Relaxed structures from a DFT study of an O vacancy in amorphous In-Zn oxide (In:Zn = 5:1)

They can include metastable forms and reference structures, such as a clean host or a free molecule. Learned potentials proposed many of the starting structures, and made any amorphous part.

A periodic cell (In60O101Zn12, charge +2), relaxed in r2SCAN:
173
Lattice="13.2382 0 0 0 13.2382 0 0 0 13.2382" pbc="T T T"
In 9.278 4.836 0.013
O 7.4 1.995 0.158
In 13.076 12.184 0.245
In 11.164 1.647 0.306
Zn 7.963 0.122 0.476
O 2.058 8.375 0.539
Zn 7.219 8.41 0.534
O 6.027 6.815 0.569
O 12.444 8.407 0.578
In 9.464 10.46 0.623
In 5.407 1.936 0.729
In 2.393 10.346 0.669
In 5.555 11.022 0.76
O 10.535 6.159 0.984
In 4.011 7.555 0.957
O 10.337 3.366 1.115
O 11.242 11.376 1.078
O 1.381 3.383 1.189
O 6.123 12.976 1.258
In 3.337 4.234 1.393
In 0.721 7.096 1.483
O 9.491 0.701 1.581
O 12.482 0.657 1.616
O 2.634 6.092 1.633
O 7.544 10.465 1.602
In 1.434 1.384 1.655
O 4.29 9.652 1.663
O 7.924 4.652 1.762
O 0.81 11.029 1.821
O 3.676 2.182 1.95
In 8.437 2.625 2.232
In 12.2 9.722 2.189
Zn 9.74 7.283 2.284
O 10.123 9.204 2.301
O 13.093 5.509 2.425
O 7.85 7.736 2.369
In 11.22 4.595 2.585
In 6.551 6.022 2.569
In 10.952 12.818 2.746
O 6.434 2.035 2.821
O 4.872 7.385 3.037
O 4.691 4.697 3.183
In 6.069 13.203 3.339
O 1.603 0.336 3.385
O 12.998 8.167 3.442
In 8.285 9.593 3.402
O 12.535 3.26 3.697
O 12.183 11.35 3.666
O 9.731 3.4 3.783
O 10.3 6.135 3.796
In 4.571 9.373 3.782
In 4.453 2.746 3.879
In 1.102 11.534 3.89
In 0.801 4.639 4.079
O 2.514 9.849 4.05
O 4.992 11.451 4.159
O 10.21 0.547 4.393
O 9.48 10.986 4.405
O 4.562 0.802 4.586
In 4.041 6.198 4.583
O 2.338 3.225 4.705
O 1.973 6.415 4.676
Zn 11.765 7.049 4.716
O 6.668 9.408 4.672
O 6.929 5.869 4.801
In 11.21 2.268 4.899
In 1.252 8.464 4.893
In 8.933 4.955 4.979
O 7.203 13.059 5.113
In 1.45 1.268 5.275
In 11.322 10.294 5.295
Zn 3.722 12.432 5.394
O 4.497 8.042 5.635
O 0.188 10.14 5.635
O 12.902 5.696 5.696
Zn 6.58 7.67 5.671
O 1.872 12.352 5.7
O 12.729 1.105 5.79
O 10.871 8.371 5.814
In 9.232 12.583 5.756
O 5.081 3.095 5.946
In 6.306 11.135 5.895
O 7.944 3.299 5.955
In 5.878 1.146 6.285
Zn 6.424 4.466 6.265
O 9.94 5.442 6.727
O 3.707 5.503 6.689
In 3.205 3.43 6.915
In 1.59 6.016 6.874
O 11.166 11.748 6.855
O 4.988 12.516 6.947
O 2.792 1.418 6.961
O 10.973 2.834 6.973
O 7.857 7.923 7.03
O 1.595 8.099 7.044
O 8.055 11.308 7.121
In 0.823 11.264 7.246
O 1.138 4.024 7.334
In 11.87 4.748 7.296
In 9.86 7.405 7.431
In 3.654 8.804 7.432
O 9.551 0.601 7.486
O 5.489 9.908 7.529
In 11.776 0.771 7.633
In 8.861 2.627 7.636
O 6.938 1.315 8.025
O 6.53 5.169 8.008
O 2.634 10.622 8.199
O 0.335 13.038 8.215
O 11.854 6.829 8.271
In 7.514 9.532 8.258
In 11.025 10.724 8.651
In 8.069 12.803 8.696
In 2.25 0.583 8.752
In 4.694 5.693 8.765
In 0.203 8.021 8.82
O 9.712 9.149 8.752
O 13.003 10.107 8.798
In 4.695 11.459 8.867
O 3.527 3.94 9.098
O 4.096 7.643 9.056
O 1.412 6.215 9.22
O 12.294 4.309 9.362
In 1.244 4.078 9.461
O 9.339 6.5 9.533
Zn 5.758 1.292 9.606
O 8.961 3.438 9.555
O 6.729 11.401 9.568
O 4.189 0.153 9.69
O 11.488 1.213 9.715
In 7.695 5.25 9.732
O 9.655 11.699 9.821
O 1.506 2.066 10.039
Zn 11.291 6.063 10.047
O 7.284 8.78 10.206
O 5.941 3.003 10.422
In 1.938 10.462 10.357
O 7.863 0.619 10.52
O 5.897 6.152 10.546
O 4.042 10.233 10.498
O 1.686 12.578 10.456
In 10.961 3.191 10.553
In 9.422 8.229 10.668
O 1.137 8.526 10.654
In 5.154 8.352 10.803
In 0.051 0.875 10.969
In 9.928 0.046 11.097
O 11.49 7.924 11.119
In 4.002 3.353 11.186
In 2.049 6.71 11.3
In 7.506 10.631 11.332
In 7.773 2.547 11.372
O 2.157 4.485 11.461
O 10.835 5.038 11.698
O 9.812 2.004 11.926
O 7.779 4.674 11.867
In 3.134 13.157 11.86
O 12.543 2.636 12.094
O 3.87 7.258 12.055
Zn 13.051 8.994 12.08
O 11.783 13.136 12.119
O 4.225 1.56 12.255
O 0.825 10.681 12.284
Zn 5.977 5.481 12.396
O 8.81 9.031 12.499
O 6.083 9.625 12.524
O 8.662 11.971 12.528
O 0.357 6.201 12.638
In 0.484 4.157 12.775
Zn 11.63 6.77 12.756
O 1.339 0.443 12.989
O 4.794 4.053 13.115
O 3.725 11.753 13.216

A periodic cell (In60O101Zn12, charge +2), relaxed in HSE06:
173
Lattice="13.2382 0 0 0 13.2382 0 0 0 13.2382" pbc="T T T"
In 9.284 4.821 0.014
O 7.381 1.975 0.137
In 13.066 12.174 0.234
In 11.153 1.658 0.304
Zn 7.962 0.115 0.483
Zn 7.203 8.421 0.539
O 6.009 6.819 0.576
O 2.063 8.383 0.624
O 12.471 8.39 0.59
In 9.461 10.457 0.606
In 5.403 1.928 0.722
In 2.382 10.346 0.691
In 5.54 11.02 0.761
O 10.525 6.144 0.985
In 4.003 7.552 0.956
O 10.334 3.367 1.129
O 11.237 11.365 1.066
O 1.405 3.356 1.166
O 6.115 12.956 1.272
In 3.351 4.218 1.405
In 0.73 7.069 1.487
O 9.49 0.707 1.582
O 12.464 0.659 1.597
O 2.645 6.067 1.586
O 7.55 10.459 1.585
In 1.409 1.376 1.661
O 7.903 4.65 1.746
O 4.298 9.655 1.671
O 0.803 11.044 1.819
O 3.702 2.187 1.962
In 8.43 2.636 2.235
In 12.196 9.709 2.181
Zn 9.738 7.278 2.286
O 10.119 9.204 2.279
O 13.106 5.499 2.448
O 7.848 7.738 2.371
In 11.22 4.597 2.593
In 6.552 6.033 2.574
In 10.963 12.822 2.729
O 6.449 2.021 2.811
O 4.863 7.381 3.043
O 4.682 4.696 3.21
In 6.068 13.207 3.341
O 1.565 0.348 3.391
In 8.282 9.604 3.382
O 12.992 8.175 3.459
O 12.173 11.337 3.647
O 12.503 3.286 3.729
O 9.712 3.401 3.787
O 10.307 6.128 3.796
In 4.565 9.374 3.781
In 4.453 2.747 3.89
In 1.088 11.533 3.888
O 2.511 9.854 4.05
In 0.784 4.635 4.117
O 5.001 11.447 4.16
O 10.243 0.525 4.393
O 9.471 10.962 4.417
O 4.575 0.806 4.58
In 4.033 6.209 4.585
O 2.323 3.216 4.71
O 1.97 6.418 4.679
Zn 11.759 7.048 4.736
O 6.672 9.418 4.656
O 6.95 5.868 4.801
In 11.189 2.269 4.91
In 1.253 8.473 4.887
In 8.944 4.958 4.991
O 7.208 13.053 5.104
In 1.44 1.264 5.289
In 11.329 10.295 5.284
Zn 3.724 12.431 5.383
O 4.494 8.051 5.633
O 0.197 10.155 5.624
O 12.913 5.695 5.729
Zn 6.601 7.68 5.656
O 1.87 12.352 5.684
In 9.239 12.572 5.746
O 12.728 1.153 5.82
O 10.894 8.387 5.837
In 6.31 11.133 5.887
O 5.089 3.069 5.956
O 7.971 3.327 5.988
In 5.883 1.122 6.281
Zn 6.43 4.457 6.282
O 3.721 5.49 6.677
O 9.959 5.495 6.708
O 11.142 11.734 6.832
In 3.216 3.423 6.917
In 1.615 6.016 6.871
O 4.991 12.508 6.934
O 2.764 1.425 6.975
O 10.96 2.861 6.968
O 7.867 7.953 7.028
O 1.607 8.091 7.034
O 8.043 11.317 7.121
In 0.84 11.253 7.24
O 1.181 4.041 7.342
In 11.849 4.772 7.309
In 9.861 7.435 7.437
In 3.668 8.804 7.434
O 9.566 0.604 7.466
O 5.492 9.92 7.527
In 11.784 0.782 7.64
In 8.869 2.612 7.649
O 6.943 1.291 8.013
O 6.532 5.159 8.032
O 2.632 10.605 8.199
O 0.337 13.02 8.197
O 11.847 6.851 8.296
In 7.507 9.543 8.259
In 11.027 10.72 8.621
In 8.096 12.799 8.691
In 2.232 0.581 8.76
In 4.705 5.681 8.775
In 0.216 8.025 8.797
O 9.701 9.165 8.767
O 12.986 10.09 8.755
In 4.705 11.463 8.861
O 4.13 7.63 9.031
O 3.545 3.939 9.105
O 1.414 6.22 9.225
In 1.248 4.081 9.449
O 12.295 4.317 9.355
O 8.964 3.445 9.55
O 9.318 6.52 9.546
Zn 5.748 1.283 9.577
O 6.737 11.425 9.577
O 4.174 0.144 9.667
O 11.509 1.238 9.71
In 7.699 5.254 9.746
O 9.706 11.737 9.787
O 1.48 2.066 10.026
Zn 11.276 6.081 10.059
O 7.263 8.801 10.201
O 5.935 2.959 10.445
In 1.958 10.46 10.37
O 7.921 0.631 10.495
O 4.048 10.221 10.466
O 1.684 12.576 10.468
In 10.966 3.201 10.552
O 5.893 6.14 10.564
O 1.13 8.533 10.638
In 9.412 8.246 10.667
In 5.144 8.345 10.793
In 0.043 0.896 10.979
In 9.941 0.049 11.093
In 4.008 3.343 11.192
O 11.46 7.925 11.152
In 2.037 6.707 11.284
In 7.477 10.633 11.338
In 7.78 2.534 11.364
O 2.162 4.479 11.438
O 10.82 5.03 11.693
O 9.825 2.008 11.921
O 7.791 4.655 11.867
In 3.109 13.155 11.882
O 3.829 7.31 12.044
O 12.546 2.648 12.105
Zn 13.039 8.989 12.074
O 11.789 13.144 12.111
O 4.19 1.555 12.268
O 0.829 10.67 12.29
Zn 5.997 5.462 12.417
O 8.797 9.045 12.482
O 6.071 9.64 12.526
O 8.654 11.963 12.513
O 0.368 6.18 12.637
In 0.523 4.143 12.764
Zn 11.636 6.755 12.769
O 1.327 0.431 13.009
O 4.786 4.041 13.112
O 3.71 11.725 13.196

A periodic cell (In60O101Zn12, charge +2), relaxed in r2SCAN:
173
Lattice="13.2382 0 0 0 13.2382 0 0 0 13.2382" pbc="T T T"
In 10.081 9.96 0.017
O 3.68 11.68 0.112
O 7.388 2 0.204
In 13.054 12.143 0.182
In 11.135 1.644 0.324
O 12.003 8.785 0.273
Zn 7.215 8.124 0.37
In 5.337 1.874 0.604
O 5.917 6.649 0.605
Zn 7.888 0.012 0.695
O 1.791 8.368 0.706
In 5.57 11.038 0.789
O 10.61 6.241 0.949
In 3.975 7.527 0.992
O 11.217 11.399 1.033
O 1.469 3.342 1.134
O 10.296 3.406 1.068
In 2.41 10.326 1.051
O 5.916 13.115 1.104
In 3.376 4.202 1.448
O 12.473 0.692 1.635
In 1.456 1.349 1.602
O 4.348 9.526 1.638
O 9.467 0.73 1.674
O 8.022 4.733 1.816
In 0.737 6.861 1.753
O 0.638 11.058 1.801
O 2.692 6.085 1.876
O 3.751 2.182 1.979
In 8.41 2.647 2.149
Zn 9.585 7.378 2.136
O 10.002 9.284 2.16
In 12.137 9.699 2.224
O 7.697 7.873 2.319
O 7.072 11.235 2.328
In 11.082 4.77 2.482
O 13.11 5.091 2.527
In 6.532 6.016 2.615
In 10.945 12.754 2.684
O 6.553 1.942 2.919
O 4.77 4.701 3.19
O 4.869 7.369 3.199
O 1.711 0.251 3.283
O 13.013 8.03 3.339
In 8.197 9.783 3.259
In 6.082 13.011 3.26
O 2.325 9.86 3.537
O 10.001 3.395 3.746
O 10.128 6.246 3.69
O 12.097 11.26 3.717
In 4.689 2.705 3.846
In 4.476 9.376 3.802
In 1.014 11.535 3.873
O 4.851 11.367 4.305
In 0.747 4.392 4.354
O 10.566 0.362 4.545
In 3.814 6.171 4.516
O 9.468 10.882 4.516
O 4.581 0.743 4.569
O 13.212 2.41 4.569
Zn 11.732 6.976 4.643
O 2.582 3.302 4.702
O 6.63 9.325 4.698
O 7.079 5.816 4.774
O 1.728 6.305 4.859
In 1.404 8.494 4.909
In 11.217 2.233 4.964
In 9.061 4.913 4.961
In 1.661 1.291 5.117
O 7.162 12.995 5.096
O 12.321 5.22 5.298
Zn 7.061 7.624 5.426
In 11.297 10.239 5.434
O 3.575 8.324 5.486
Zn 3.667 12.425 5.466
O 0.241 10.094 5.59
O 1.778 12.395 5.67
In 9.14 12.562 5.669
O 8.03 3.234 5.824
O 10.864 8.268 5.751
In 6.263 11.069 5.921
O 5.166 3.073 5.955
Zn 6.521 4.433 6.232
In 5.9 1.091 6.268
O 3.797 5.582 6.648
O 2.762 1.49 6.946
In 3.26 3.487 6.851
O 9.849 5.235 6.857
O 11.132 2.63 7.005
O 4.979 12.497 6.98
In 1.766 6.18 7.14
O 7.866 7.812 7.083
O 8.034 11.305 7.122
O 11.412 11.559 7.098
O 1.109 4.211 7.244
O 9.443 0.652 7.28
In 11.915 4.653 7.264
O 1.401 8.175 7.253
In 0.611 11.276 7.275
In 9.893 7.312 7.416
In 3.488 8.913 7.517
O 5.442 9.835 7.544
In 8.914 2.724 7.579
O 0.302 0.012 7.885
In 11.482 0.475 7.99
O 6.913 1.336 8.045
O 6.575 5.011 8.031
O 11.893 6.73 8.083
In 7.523 9.489 8.244
O 2.544 10.753 8.2
O 9.696 9.118 8.633
In 2.204 0.583 8.709
In 4.777 5.684 8.75
In 8.092 12.867 8.668
In 4.736 11.456 8.882
O 3.485 4.017 9.039
O 4.036 7.6 9.03
O 13.045 10.145 9.039
In 13.207 7.983 9.108
In 10.996 10.635 9.087
O 1.335 6.2 9.323
In 1.18 4.057 9.431
O 12.271 4.303 9.359
O 10.133 12.479 9.411
O 9.315 6.457 9.488
O 6.83 11.357 9.532
Zn 5.705 1.264 9.596
O 8.961 3.351 9.559
O 4.149 0.107 9.684
O 11.862 1.48 9.734
In 7.714 5.195 9.759
Zn 11.219 5.931 9.947
O 1.707 2.126 10.099
O 7.243 8.762 10.229
In 1.854 10.466 10.316
O 1.592 12.615 10.386
O 5.857 2.922 10.509
O 4.031 10.217 10.464
O 7.791 0.477 10.604
In 10.953 3.139 10.606
O 5.884 6.154 10.554
In 9.436 8.198 10.638
O 11.59 7.695 10.791
In 5.142 8.345 10.76
O 1.197 8.491 10.791
In 0.143 0.977 11.082
In 3.81 3.204 11.117
O 9.875 10.293 11.106
In 2.093 6.66 11.29
In 7.59 10.63 11.324
In 7.753 2.446 11.392
In 9.78 13.033 11.377
O 2.059 4.515 11.477
O 10.806 4.991 11.695
O 9.794 1.878 11.918
O 7.745 4.604 11.865
In 3.085 12.968 11.876
O 3.825 7.385 12.116
O 11.772 13.15 12.109
O 4.052 1.467 12.238
O 12.538 2.668 12.198
Zn 5.911 5.353 12.361
O 1.094 10.761 12.358
Zn 0.381 8.951 12.517
Zn 11.64 6.916 12.629
O 8.94 8.221 12.713
O 6.295 9.643 12.659
O 8.581 11.85 12.766
O 1.307 0.429 12.949
In 0.431 4.209 12.853
O 0.334 6.264 12.891
O 4.666 3.996 13.036
In 9.28 4.933 13.194

A periodic cell (In60O101Zn12, charge +2), relaxed in HSE06:
173
Lattice="13.2382 0 0 0 13.2382 0 0 0 13.2382" pbc="T T T"
In 10.105 9.936 0.011
In 13.022 12.104 0.149
O 7.351 2.003 0.19
O 3.636 11.652 0.203
In 11.105 1.653 0.303
O 12.021 8.802 0.284
Zn 7.209 8.14 0.382
In 5.305 1.842 0.53
O 5.912 6.646 0.608
Zn 7.873 0.022 0.678
O 1.804 8.374 0.749
In 5.555 11.039 0.819
O 10.591 6.228 0.934
In 3.981 7.52 0.958
O 11.198 11.4 1.028
O 1.484 3.32 1.126
O 10.28 3.406 1.069
O 5.903 13.114 1.113
In 2.412 10.304 1.203
In 3.401 4.176 1.442
O 12.408 0.724 1.645
In 1.282 1.36 1.629
O 9.456 0.74 1.655
O 4.377 9.485 1.658
O 8.013 4.728 1.808
O 2.72 6.06 1.802
In 0.766 6.832 1.77
O 0.605 11.08 1.8
O 3.847 2.212 1.976
In 8.403 2.651 2.143
Zn 9.592 7.376 2.145
O 10.005 9.287 2.162
In 12.133 9.702 2.231
O 7.704 7.875 2.329
O 7.075 11.244 2.334
In 11.086 4.772 2.461
O 13.108 5.091 2.568
In 6.539 6.021 2.619
In 10.919 12.759 2.669
O 6.637 1.911 3.003
O 4.788 4.699 3.2
O 4.88 7.352 3.241
O 1.658 0.286 3.283
O 13.047 8.046 3.325
In 8.2 9.794 3.255
In 6.099 13.014 3.265
O 2.333 9.92 3.506
O 10.172 6.242 3.687
O 12.076 11.27 3.712
In 4.758 2.7 3.832
O 10.04 3.418 3.756
In 4.507 9.361 3.811
In 0.979 11.566 3.879
O 4.862 11.35 4.295
In 0.75 4.398 4.387
O 10.53 0.366 4.522
O 4.584 0.74 4.548
In 3.831 6.143 4.519
O 9.464 10.873 4.534
O 13.199 2.424 4.599
O 2.578 3.311 4.699
Zn 11.75 6.993 4.66
O 6.647 9.327 4.699
O 7.114 5.815 4.768
O 1.767 6.33 4.816
In 1.428 8.521 4.887
In 11.206 2.216 4.971
In 9.086 4.924 4.96
In 1.668 1.317 5.117
O 7.147 12.971 5.11
O 12.432 5.309 5.394
Zn 7.086 7.621 5.432
In 11.305 10.258 5.438
Zn 3.66 12.409 5.43
O 3.55 8.388 5.484
O 0.263 10.113 5.571
O 1.766 12.42 5.654
In 9.115 12.561 5.65
O 10.892 8.3 5.764
O 8.085 3.266 5.851
In 6.255 11.054 5.925
O 5.178 3.05 5.953
Zn 6.548 4.41 6.241
In 5.864 1.053 6.266
O 3.794 5.581 6.633
In 3.27 3.486 6.836
O 9.881 5.328 6.814
O 2.734 1.506 6.95
O 11.105 2.651 6.994
O 4.963 12.469 6.955
In 1.754 6.179 7.1
O 7.884 7.851 7.084
O 8.022 11.297 7.122
O 11.457 11.539 7.116
O 1.161 4.213 7.246
O 1.401 8.159 7.24
O 9.483 0.609 7.276
In 11.871 4.677 7.278
In 0.614 11.268 7.279
In 9.905 7.36 7.42
In 3.476 8.919 7.518
In 8.902 2.65 7.589
O 5.435 9.839 7.559
O 0.315 13.22 7.937
In 11.499 0.44 8.009
O 6.944 1.302 7.997
O 6.565 5.019 8.035
O 11.876 6.755 8.128
O 2.52 10.733 8.209
In 7.513 9.495 8.26
In 2.222 0.592 8.726
In 4.77 5.672 8.743
O 9.684 9.135 8.658
In 8.108 12.836 8.656
In 4.74 11.457 8.885
O 3.498 4.007 9.037
O 4.049 7.589 8.994
O 13.043 10.124 9.046
In 13.221 7.974 9.116
In 11.009 10.617 9.101
O 12.271 4.301 9.342
O 1.344 6.201 9.311
In 1.181 4.065 9.404
O 10.143 12.451 9.417
O 8.956 3.359 9.533
O 9.292 6.477 9.496
O 6.836 11.362 9.549
O 4.165 0.116 9.592
Zn 5.742 1.237 9.574
O 11.838 1.472 9.738
In 7.713 5.203 9.747
Zn 11.2 5.94 9.957
O 1.674 2.136 10.087
O 7.218 8.772 10.239
In 1.853 10.465 10.32
O 4.025 10.201 10.442
O 1.621 12.629 10.421
O 7.811 0.514 10.549
O 5.843 2.877 10.521
O 5.877 6.145 10.538
In 10.945 3.143 10.587
In 9.433 8.197 10.65
In 5.125 8.331 10.716
O 11.573 7.689 10.821
O 1.203 8.481 10.798
In 0.127 0.989 11.078
In 3.799 3.173 11.089
O 9.871 10.278 11.124
In 2.099 6.649 11.265
In 7.594 10.622 11.336
In 7.746 2.455 11.383
O 2.052 4.515 11.449
In 9.772 13.052 11.358
O 10.776 4.963 11.674
O 9.782 1.887 11.901
O 7.745 4.601 11.851
In 2.99 12.93 11.997
O 3.818 7.39 12.088
O 11.757 13.163 12.109
O 4.005 1.42 12.199
O 12.536 2.676 12.204
O 1.08 10.775 12.338
Zn 5.901 5.343 12.351
Zn 11.656 6.922 12.648
Zn 0.431 8.954 12.551
O 8.933 8.235 12.715
O 6.316 9.687 12.695
O 8.573 11.894 12.718
In 0.468 4.193 12.835
O 0.337 6.24 12.922
O 1.233 0.431 12.984
O 4.635 3.977 12.988
In 9.275 4.919 13.181

A periodic cell (In60O101Zn12, charge +2), relaxed in r2SCAN:
173
Lattice="13.2382 0 0 0 13.2382 0 0 0 13.2382" pbc="T T T"
In 9.987 10.26 0.059
O 7.384 1.957 0.248
In 13.062 12.154 0.258
In 11.125 1.588 0.378
Zn 7.174 8.249 0.395
O 2.034 8.147 0.542
In 5.334 1.89 0.635
O 5.976 6.692 0.617
O 12.407 8.387 0.576
In 2.285 10.169 0.632
Zn 7.873 13.162 0.723
In 5.418 11.066 0.827
O 10.466 6.227 0.931
In 4.011 7.494 1.035
O 10.325 3.361 1.128
O 5.844 13.104 1.107
O 1.447 3.322 1.201
O 11.288 11.395 1.151
In 3.35 4.234 1.506
In 1.509 1.32 1.595
O 9.461 0.657 1.729
O 12.488 0.668 1.699
In 0.669 6.975 1.652
O 4.211 9.579 1.654
O 8.009 4.675 1.834
O 0.736 10.954 1.77
O 3.752 2.199 1.993
O 2.653 6.079 2.1
O 10.011 9.321 2.109
In 8.418 2.605 2.202
Zn 9.595 7.423 2.162
O 7.149 11.29 2.245
O 7.713 7.919 2.295
In 12.168 9.654 2.252
In 11.058 4.802 2.5
O 13.069 5.18 2.508
In 6.578 6.023 2.624
In 10.964 12.741 2.814
O 6.568 1.899 2.955
O 4.821 4.694 3.202
O 4.908 7.379 3.156
O 1.767 0.213 3.258
In 8.217 9.828 3.259
In 6.126 12.992 3.281
O 13.019 8.023 3.456
O 10.113 6.282 3.711
O 2.306 9.792 3.749
O 9.97 3.419 3.764
In 4.419 9.357 3.799
O 12.175 11.238 3.751
In 1.088 11.489 3.82
In 4.708 2.695 3.852
In 0.74 4.423 4.289
O 4.884 11.341 4.283
In 3.762 6.169 4.426
O 13.233 2.415 4.517
O 9.531 10.928 4.508
O 4.591 0.717 4.555
O 10.606 0.373 4.684
O 2.586 3.294 4.672
Zn 11.731 6.964 4.678
O 6.685 9.326 4.692
O 7.124 5.83 4.792
In 11.241 2.296 4.931
In 9.1 4.936 5.037
O 1.707 6.253 4.966
In 1.346 8.436 4.999
In 1.673 1.286 5.067
O 7.199 12.959 5.142
O 12.244 5.125 5.26
Zn 3.673 12.397 5.431
Zn 7.108 7.637 5.457
O 3.648 8.207 5.485
In 11.326 10.243 5.488
O 1.782 12.388 5.638
O 0.195 10.062 5.71
O 10.897 8.265 5.832
In 9.175 12.522 5.802
O 5.19 3.041 5.948
O 8.072 3.234 5.861
In 6.258 11.033 5.932
Zn 6.527 4.427 6.21
In 5.876 1.051 6.269
O 3.862 5.507 6.627
In 3.264 3.454 6.815
O 2.76 1.465 6.911
O 9.897 5.257 6.924
O 11.15 2.577 7
O 4.951 12.468 6.974
O 7.932 7.813 7.117
In 1.894 6.132 7.201
O 7.991 11.252 7.173
O 11.245 11.647 7.162
O 1.096 4.206 7.274
In 11.954 4.624 7.272
O 1.46 8.128 7.259
In 0.712 11.296 7.263
O 9.414 0.582 7.487
In 9.946 7.32 7.506
In 3.558 8.869 7.478
O 5.468 9.813 7.546
In 8.792 2.643 7.658
In 11.538 0.571 7.803
O 0.3 0.025 7.855
O 6.867 1.332 8.048
O 6.649 4.953 8.034
O 11.935 6.68 8.16
O 2.59 10.728 8.156
In 7.547 9.463 8.29
In 2.186 0.627 8.699
In 4.822 5.588 8.732
In 7.942 12.8 8.728
O 9.775 9.121 8.776
O 4.08 7.512 8.937
In 4.635 11.432 8.872
O 3.485 3.938 9.028
In 0.09 7.944 9.017
O 13.102 10.144 8.963
In 11.085 10.688 9.167
O 12.258 4.164 9.364
O 1.388 6.183 9.383
In 1.216 4.064 9.459
O 8.962 3.377 9.587
O 9.396 6.518 9.614
O 6.607 11.433 9.627
O 4.093 0.13 9.7
Zn 5.705 1.251 9.663
O 11.425 1.081 9.824
In 7.778 5.26 9.766
O 9.476 11.792 9.804
O 1.441 2.064 10.03
Zn 11.28 5.847 9.994
O 7.18 8.802 10.229
In 1.81 10.434 10.313
O 1.544 12.583 10.344
O 3.94 10.107 10.417
O 5.841 2.955 10.51
O 5.928 6.136 10.508
O 7.712 0.602 10.593
In 10.917 3.072 10.607
In 5.087 8.273 10.698
In 9.709 8.281 10.74
O 1.102 8.5 10.78
O 11.735 7.522 10.947
In 0.014 0.842 11.035
In 3.888 3.315 11.187
In 9.789 13.202 11.245
In 7.422 10.61 11.348
In 7.7 2.507 11.447
O 11.013 10.05 11.4
O 2.104 4.462 11.48
In 1.982 6.734 11.5
O 10.813 4.902 11.737
In 3.065 13.059 11.795
O 7.72 4.635 11.88
O 9.741 1.941 12
Zn 12.765 9.165 11.989
O 12.5 2.562 12.141
O 3.914 7.181 12.086
O 11.698 13.13 12.215
O 4.021 1.538 12.264
O 0.83 10.685 12.278
Zn 5.875 5.445 12.356
O 8.757 8.749 12.548
O 8.616 11.84 12.641
Zn 11.721 6.678 12.74
O 6.137 9.68 12.701
In 0.488 4.028 12.8
O 1.286 0.418 12.931
O 0.383 6.062 12.877
O 4.694 4.048 13.118
O 3.592 11.613 13.133
In 9.254 4.81 13.217
